Relaxed structures: I41md TaAs(001) on P-1 HfZrO4(101) [baddeleyite (-101)]

6 cells of TaAs(001) on 2 of HfZrO4(101), with [010] along [10-1]; the film is strained by +0.7% and −2.0% in the plane and +0.8% along its normal. The learned potential PET-MAD placed the film on the substrate, for up to three pairs of terminations. DFT then relaxed up to 6 Å on each side of the interface, with the rest of the substrate held and the rest of the film rigid, and the same atoms of each slab alone.

The interface (24 As, 20 Hf, 80 O, 24 Ta and 20 Zr atoms), relaxed in r2SCAN+rVV10:
168
Lattice="0.001 6.738 0 -10.3872 0 0 0 0 44.8" pbc="T T F"
O -7.329 5.844 7.065
O -2.135 5.844 7.065
O -6.52 2.094 7.966
O -1.327 2.094 7.966
Hf -7.571 4.057 7.992
Hf -2.377 4.057 7.992
O -8.968 2.438 8.171
O -3.774 2.438 8.171
Hf -7.829 0.579 8.374
Hf -2.635 0.579 8.374
O -8.725 5.322 9.005
O -3.531 5.322 9.005
O -6.083 4.267 9.234
O -0.889 4.267 9.234
Zr -5.305 2.293 9.668
Zr -0.112 2.293 9.668
O -6.433 0.296 9.878
O -1.24 0.296 9.878
O -9.071 0.764 10.195
O -3.878 0.764 10.195
Zr -10.131 5.556 10.418
Zr -4.938 5.556 10.418
O -9.462 3.598 10.954
O -4.268 3.598 10.954
O -6.862 2.464 11.158
O -1.668 2.464 11.158
Hf -7.533 0.568 11.784
Hf -2.339 0.568 11.784
O -6.511 5.305 11.946
O -1.318 5.305 11.946
O -8.998 5.781 12.211
O -3.805 5.781 12.211
Hf -7.953 3.766 12.316
Hf -2.759 3.766 12.316
O -8.608 1.837 12.958
O -3.414 1.837 12.958
O -6.02 0.728 13.149
O -0.827 0.728 13.149
Zr -5.374 5.521 13.794
Zr -0.18 5.521 13.794
O -6.427 3.54 13.934
O -1.234 3.54 13.934
O -9.076 4.016 14.177
O -3.882 4.016 14.177
Zr -10.129 2.035 14.316
Zr -4.936 2.035 14.316
O -9.484 0.089 14.961
O -4.29 0.089 14.961
O -6.896 5.718 15.152
O -1.702 5.718 15.152
Hf -7.546 3.766 15.764
Hf -2.352 3.766 15.764
O -6.512 1.782 15.912
O -1.318 1.782 15.912
O -9.005 2.268 16.167
O -3.811 2.268 16.167
Hf -7.97 0.285 16.314
Hf -2.777 0.285 16.314
O -8.62 5.07 16.926
O -3.426 5.07 16.926
O -6.033 3.961 17.117
O -0.839 3.961 17.117
Zr -5.387 2.016 17.762
Zr -0.193 2.016 17.762
O -6.441 0.034 17.902
O -1.247 0.034 17.902
O -9.089 0.511 18.145
O -3.895 0.511 18.145
Zr -10.142 5.267 18.284
Zr -4.948 5.267 18.284
O -9.496 3.322 18.93
O -4.302 3.322 18.93
O -6.909 2.213 19.12
O -1.715 2.213 19.12
Hf -7.559 0.261 19.732
Hf -2.366 0.261 19.732
O -6.524 5.015 19.88
O -1.331 5.015 19.88
O -9.017 5.501 20.135
O -3.823 5.501 20.135
Hf -7.983 3.517 20.282
Hf -2.789 3.517 20.282
O -8.633 1.565 20.894
O -3.44 1.565 20.894
O -6.046 0.456 21.085
O -0.852 0.456 21.085
Zr -0.163 5.263 21.728
Zr -5.378 5.272 21.766
O -1.266 3.296 21.898
O -6.498 3.371 21.932
O -9.092 3.745 22.113
O -3.914 3.745 22.091
Zr -4.983 1.797 22.222
Zr -10.136 1.752 22.272
O -9.351 6.568 22.75
O -4.241 6.631 22.78
O -1.503 5.425 23.296
O -6.529 5.341 23.63
Hf -2.381 3.494 23.725
O -6.518 1.546 23.794
Hf -7.688 3.467 23.79
O -1.312 1.573 23.913
O -9.034 1.949 24.04
O -3.837 1.996 24.087
Hf -2.765 0.025 24.223
Hf -8.098 0.065 24.392
O -3.63 4.881 24.508
O -8.883 4.888 24.624
Zr -5.362 1.734 25.584
Zr -5.323 5.073 25.573
O -6.63 3.434 25.656
O -1.605 3.56 25.668
O -1.584 6.483 25.873
O -6.624 0.024 25.956
Zr -0.469 1.725 26.039
O -9.314 0.211 26.088
Zr -0.007 5.008 26.066
O -4.142 0.099 26.237
O -9.388 3.086 26.343
O -4.29 3.349 26.525
Ta -2.476 3.307 27.727
Ta -2.432 0.074 27.787
Ta -5.785 0.024 27.965
Ta -5.802 3.372 28.018
Ta -9.33 6.617 28.238
Ta -9.328 3.5 28.292
As -7.567 1.69 28.895
As -0.744 1.694 28.918
As -4.063 5.094 28.946
As -0.853 5.055 28.926
As -4.106 1.68 29.014
As -7.462 5.077 28.991
Ta -0.707 0.012 30.914
Ta -0.708 3.377 30.919
Ta -7.602 0.03 30.951
Ta -7.594 3.359 30.954
Ta -4.145 3.401 30.953
Ta -4.133 6.733 30.971
As -9.351 1.696 31.914
As -5.863 1.696 31.924
As -2.408 1.699 31.92
As -9.345 5.062 31.901
As -5.878 5.067 31.93
As -2.406 5.062 31.93
Ta -7.61 1.695 33.864
Ta -4.147 1.695 33.864
Ta -0.685 1.695 33.864
Ta -7.609 5.064 33.864
Ta -4.147 5.064 33.864
Ta -0.684 5.064 33.864
As -9.341 0.01 34.867
As -5.878 0.01 34.867
As -2.416 0.01 34.867
As -9.34 3.379 34.867
As -5.878 3.379 34.867
As -2.416 3.379 34.867
Ta -9.337 1.692 36.886
Ta -5.874 1.692 36.886
Ta -2.412 1.692 36.886
Ta -9.336 5.061 36.886
Ta -5.874 5.061 36.886
Ta -2.411 5.061 36.886
As -7.609 0.009 37.849
As -4.146 0.009 37.849
As -0.684 0.009 37.849
As -7.608 3.378 37.849
As -4.146 3.378 37.849
As -0.683 3.378 37.849

The strained slab of I41md TaAs(001) alone (24 As and 24 Ta atoms), relaxed in r2SCAN+rVV10:
48
Lattice="0.001 6.738 0 -10.3872 0 0 0 0 24" pbc="T T F"
As -7.72 1.681 6.29
As -7.72 5.05 6.29
Ta -9.015 3.365 7.843
Ta -6.428 3.365 7.847
Ta -9.014 6.734 7.844
Ta -6.426 6.734 7.847
Ta -2.526 3.365 8.211
Ta -2.527 6.734 8.211
As -4.475 1.681 8.421
As -0.579 1.68 8.421
As -4.474 5.049 8.421
As -0.579 5.05 8.421
Ta -7.72 3.365 10.403
Ta -7.719 6.734 10.403
Ta -4.255 3.365 10.475
Ta -0.798 3.365 10.474
Ta -4.254 6.734 10.475
Ta -0.797 6.734 10.475
As -9.414 1.68 11.451
As -6.026 1.68 11.451
As -2.527 1.68 11.496
As -9.414 5.049 11.451
As -6.026 5.049 11.451
As -2.526 5.049 11.496
Ta -7.72 1.679 13.432
Ta -4.258 1.679 13.432
Ta -0.795 1.679 13.432
Ta -7.72 5.048 13.432
Ta -4.257 5.048 13.432
Ta -0.795 5.048 13.432
As -9.451 3.364 14.436
As -5.989 3.364 14.436
As -2.526 3.364 14.436
As -9.45 6.733 14.436
As -5.988 6.733 14.436
As -2.526 6.733 14.436
Ta -9.447 1.677 16.455
Ta -5.985 1.677 16.455
Ta -2.522 1.677 16.455
Ta -9.447 5.046 16.455
Ta -5.984 5.046 16.455
Ta -2.522 5.046 16.455
As -7.719 3.362 17.418
As -4.256 3.362 17.418
As -0.794 3.362 17.418
As -7.718 6.731 17.418
As -4.256 6.731 17.418
As -0.793 6.731 17.418

The interface (24 As, 20 Hf, 80 O, 24 Ta and 20 Zr atoms), relaxed in r2SCAN+rVV10:
168
Lattice="0.001 6.738 0 -10.3872 0 0 0 0 44.8" pbc="T T F"
O -5.539 0.855 7.006
O -0.345 0.855 7.006
O -6.368 3.836 7.929
O -1.175 3.836 7.929
Zr -5.311 5.802 7.951
Zr -0.117 5.802 7.951
O -9.09 4.189 8.144
O -3.897 4.189 8.144
Zr -10.237 2.324 8.329
Zr -5.044 2.324 8.329
O -9.373 0.339 8.994
O -4.179 0.339 8.994
O -6.825 6.022 9.183
O -1.632 6.022 9.183
Hf -7.577 4.038 9.627
Hf -2.383 4.038 9.627
O -6.472 2.04 9.835
O -1.278 2.04 9.835
O -8.978 2.516 10.164
O -3.784 2.516 10.164
Hf -7.94 0.568 10.378
Hf -2.746 0.568 10.378
O -8.601 5.343 10.904
O -3.408 5.343 10.904
O -6.024 4.213 11.096
O -0.831 4.213 11.096
Zr -5.363 2.322 11.761
Zr -0.17 2.322 11.761
O -6.402 0.323 11.911
O -1.208 0.323 11.911
O -9.065 0.786 12.16
O -3.871 0.786 12.16
Zr -10.119 5.521 12.265
Zr -4.926 5.521 12.265
O -9.47 3.595 12.937
O -4.277 3.595 12.937
O -6.883 2.486 13.128
O -1.69 2.486 13.128
Hf -7.534 0.533 13.74
Hf -2.34 0.533 13.74
O -6.498 5.287 13.887
O -1.305 5.287 13.887
O -8.991 5.774 14.142
O -3.798 5.774 14.142
Hf -7.957 3.79 14.29
Hf -2.764 3.79 14.29
O -8.608 1.837 14.902
O -3.414 1.837 14.902
O -6.02 0.728 15.093
O -0.827 0.728 15.093
Zr -5.374 5.521 15.738
Zr -0.18 5.521 15.738
O -6.427 3.54 15.877
O -1.234 3.54 15.877
O -9.076 4.016 16.12
O -3.882 4.016 16.12
Zr -10.129 2.035 16.26
Zr -4.936 2.035 16.26
O -9.484 0.089 16.905
O -4.29 0.089 16.905
O -6.896 5.718 17.096
O -1.702 5.718 17.096
Hf -7.546 3.766 17.708
Hf -2.352 3.766 17.708
O -6.512 1.782 17.855
O -1.318 1.782 17.855
O -9.005 2.268 18.11
O -3.811 2.268 18.11
Hf -7.97 0.285 18.258
Hf -2.777 0.285 18.258
O -8.62 5.07 18.87
O -3.426 5.07 18.87
O -6.033 3.961 19.061
O -0.839 3.961 19.061
Zr -5.387 2.016 19.706
Zr -0.193 2.016 19.706
O -6.441 0.034 19.846
O -1.247 0.034 19.846
O -9.089 0.511 20.089
O -3.895 0.511 20.089
Zr -10.142 5.267 20.228
Zr -4.948 5.267 20.228
O -9.496 3.322 20.873
O -4.302 3.322 20.873
O -6.909 2.213 21.064
O -1.715 2.213 21.064
Hf -7.546 0.278 21.719
Hf -2.408 0.267 21.675
O -1.324 5.014 21.845
O -6.49 5.059 21.881
O -9.021 5.506 22.051
O -3.84 5.507 22.072
Hf -7.969 3.541 22.192
Hf -2.832 3.511 22.251
O -8.705 1.617 22.737
O -3.548 1.582 22.752
O -1.082 0.394 23.232
O -6.229 0.445 23.312
Zr -0.202 5.229 23.666
O -6.47 3.283 23.822
Zr -5.347 5.249 23.758
O -1.305 3.327 23.914
O -3.952 3.713 24
O -9.091 3.765 24.018
Zr -10.198 1.783 24.123
Zr -4.878 1.791 24.322
O -9.326 6.584 24.499
O -4.071 6.606 24.64
O -6.565 5.322 25.498
Hf -7.611 3.437 25.555
O -1.033 5.281 25.643
O -1.106 1.448 25.797
Hf -8.014 0.08 25.95
O -9.073 1.979 25.933
O -6.543 1.644 25.96
Hf -2.112 3.426 25.982
Hf -2.597 6.714 26.017
O -3.674 1.948 26.098
O -3.564 4.777 26.367
O -8.719 4.926 26.593
Ta -0.107 1.758 27.683
Ta -0.093 5.027 27.745
Ta -6.955 1.796 28.127
Ta -7.1 4.98 28.071
Ta -3.584 1.56 28.251
Ta -3.529 5.224 28.305
As -1.639 0.044 28.934
As -8.797 0.099 28.877
As -1.784 3.367 28.893
As -8.829 3.331 29.006
As -5.248 3.417 28.981
As -5.418 6.734 29.01
Ta -8.738 1.672 30.947
Ta -1.79 1.719 30.932
Ta -8.743 5.103 30.921
Ta -1.77 5.064 30.914
Ta -5.279 1.718 30.97
Ta -5.28 5.055 30.998
As -7.01 0.013 31.936
As -3.525 0.017 31.914
As -0.083 0.02 31.926
As -7.029 3.392 31.927
As -3.521 3.392 31.931
As -0.074 3.389 31.924
Ta -8.733 0.022 33.871
Ta -5.27 0.022 33.871
Ta -1.808 0.022 33.871
Ta -8.732 3.391 33.871
Ta -5.27 3.391 33.871
Ta -1.807 3.391 33.871
As -7.001 1.706 34.874
As -3.538 1.706 34.874
As -0.076 1.706 34.874
As -7 5.075 34.874
As -3.538 5.075 34.874
As -0.075 5.075 34.874
Ta -6.997 0.02 36.894
Ta -3.535 0.02 36.894
Ta -0.072 0.02 36.894
Ta -6.997 3.389 36.894
Ta -3.534 3.389 36.894
Ta -0.072 3.389 36.894
As -8.731 1.705 37.856
As -5.269 1.705 37.856
As -1.806 1.705 37.856
As -8.73 5.074 37.856
As -5.268 5.074 37.856
As -1.806 5.074 37.856
